Relaxed surfaces of MgBe2H6 (C2/c)

Miller indices refer to the conventional cell with roughly a = 9.1 Å, b = 8.3 Å, c = 4.7 Å, beta = 108.5°. A slab's termination, or an adsorbate's site, needn't be the most stable one. Unless it was free, the lattice is the bulk crystal's, which may come from another functional.

A (100) slab (12 Be, 36 H and 6 Mg atoms), relaxed in r2SCAN:
54
Lattice="4.6613 0 0 0 8.076 0 0 0 28.5554" pbc="T T F"
H 2.301 0.052 7.232
H 4.632 8.024 7.232
Be 1.132 0.321 8.03
Be 3.463 7.755 8.03
H 1.023 1.645 8.59
H 3.354 6.431 8.59
H 3.367 0.522 9.22
H 1.037 7.554 9.22
Mg 0.261 1.044 10.199
Mg 2.592 7.032 10.199
H 1.861 0.623 11.185
H 0.678 4.003 11.216
H 3.009 4.073 11.216
H 4.191 7.453 11.185
H 4.071 2.087 11.413
H 1.741 5.989 11.413
Be 4.163 3.427 11.812
Be 1.832 4.649 11.812
Be 1.859 0.636 12.614
Be 4.19 7.44 12.614
H 1.711 1.965 13.051
H 4.042 6.111 13.051
H 3.073 0.098 13.158
H 0.743 7.978 13.158
H 4.163 3.489 13.258
H 1.833 4.587 13.258
Mg 2.61 2.962 14.278
Mg 0.279 5.114 14.278
H 1.057 3.489 15.297
H 3.387 4.587 15.297
H 2.147 0.098 15.398
H 4.477 7.978 15.398
H 3.509 1.965 15.504
H 1.179 6.111 15.504
Be 3.361 0.636 15.941
Be 1.031 7.44 15.941
Be 1.057 3.427 16.744
Be 3.388 4.649 16.744
H 1.149 2.087 17.143
H 3.48 5.989 17.143
H 4.542 4.003 17.34
H 2.211 4.073 17.34
H 3.36 0.623 17.37
H 1.029 7.453 17.37
Mg 0.298 1.044 18.356
Mg 2.628 7.032 18.356
H 1.853 0.522 19.335
H 4.184 7.554 19.335
H 4.197 1.645 19.965
H 1.867 6.431 19.965
Be 4.088 0.321 20.525
Be 1.757 7.755 20.525
H 2.919 0.052 21.324
H 0.589 8.024 21.324

A (100) slab (12 Be, 36 H and 6 Mg atoms), relaxed in r2SCAN:
54
Lattice="4.6613 0 0 0 8.076 0 0 0 26.7449" pbc="T T F"
H 4.2 2.649 7.847
H 2.958 4.479 8.145
H 0.644 4.485 8.18
H 0.085 7.53 8.192
H 2.369 0.829 8.343
Be 4.132 3.813 8.633
Mg 4.293 1.121 8.744
H 1.926 6.272 8.764
Be 1.811 4.875 8.899
Be 0.782 6.929 9.258
Be 2.045 0.842 9.698
H 1.229 1.971 9.953
H 4.471 6.259 10.049
H 4.1 3.55 10.076
H 1.308 7.843 10.24
H 1.821 4.477 10.281
H 3.249 1.085 10.404
Mg 2.596 2.875 11.208
Mg 0.319 5.077 11.341
H 1.022 3.401 12.212
H 3.356 4.6 12.212
H 2.105 0.108 12.544
H 4.428 8.046 12.525
H 1.066 6.126 12.645
H 3.361 2.044 12.676
Be 3.307 0.695 13.077
Be 0.979 7.47 13.074
Be 1.028 3.343 13.668
Be 3.356 4.644 13.671
H 0.973 1.994 14.069
H 3.268 5.987 14.1
H 2.23 3.93 14.201
H 4.568 4.068 14.22
H 3.313 0.637 14.533
H 0.978 7.514 14.533
Mg 4.015 7.037 15.403
Mg 1.738 1.163 15.537
H 1.086 2.953 16.341
H 3.027 4.271 16.505
H 2.513 7.637 16.464
H 0.234 0.488 16.669
H 4.524 5.855 16.696
H 3.105 2.067 16.792
Be 2.289 3.196 17.047
Be 3.552 5.185 17.487
Be 2.524 7.239 17.846
Mg 0.042 2.917 18.001
H 2.408 5.842 17.981
Be 0.203 0.225 18.112
H 1.966 3.209 18.402
H 4.25 4.584 18.553
H 1.376 7.635 18.6
H 3.69 7.629 18.565
H 0.135 1.389 18.898

A (11-1) slab (12 Be, 36 H and 6 Mg atoms), relaxed in r2SCAN:
54
Lattice="5.962 0 0 -0.6372 6.5878 0 0 0 25.9746" pbc="T T F"
H 0.527 3.284 7.393
H 3.003 4.12 7.922
H 1.922 6.569 7.91
H 0.099 1.134 8.255
Mg 1.331 4.722 8.271
Be -0.064 2.518 8.433
H 5.053 4.995 8.524
H 4.506 2.666 8.657
Be 4.054 3.992 8.827
Be 2.586 0.286 9.315
H 0.579 3.085 9.648
Mg 4.948 6.519 9.576
H 2.298 1.623 9.751
H 1.007 5.87 9.817
H 3.815 0.03 9.949
H 3.487 4.126 10.159
Be 1.186 2.078 10.515
H 0.236 1.102 10.944
H 5.187 5.342 11.224
Be 4.151 4.368 11.41
H 1.633 2.847 11.647
H 4.743 3.18 11.869
H 1.613 6.491 12.27
H 3.186 4.788 12.398
H 4.449 0.477 12.602
Mg -0.173 6.526 12.599
Be 2.796 6.086 12.899
Be 1.4 2.669 13.076
H 0.383 1.69 13.372
Mg 4.368 2.229 13.376
H 1.01 3.966 13.576
H 2.582 2.263 13.705
H 5.414 5.575 14.106
H 2.562 5.907 14.328
Be 0.044 4.387 14.565
H 4.97 3.412 14.75
H 4.597 1.065 15.031
Be 3.647 0.089 15.459
H 0.709 4.629 15.816
H 1.017 2.137 16.025
H 2.535 0.544 16.223
H 3.188 2.885 16.157
H 3.616 5.669 16.326
Mg 5.209 2.236 16.399
Be 2.246 1.881 16.659
Be 0.141 4.762 17.147
H -0.311 6.088 17.317
H 5.105 3.759 17.451
Be 4.259 6.236 17.542
H 4.733 1.032 17.719
Mg 2.865 4.032 17.703
H 2.273 2.185 18.064
H 1.192 4.634 18.053
H 3.668 5.471 18.581
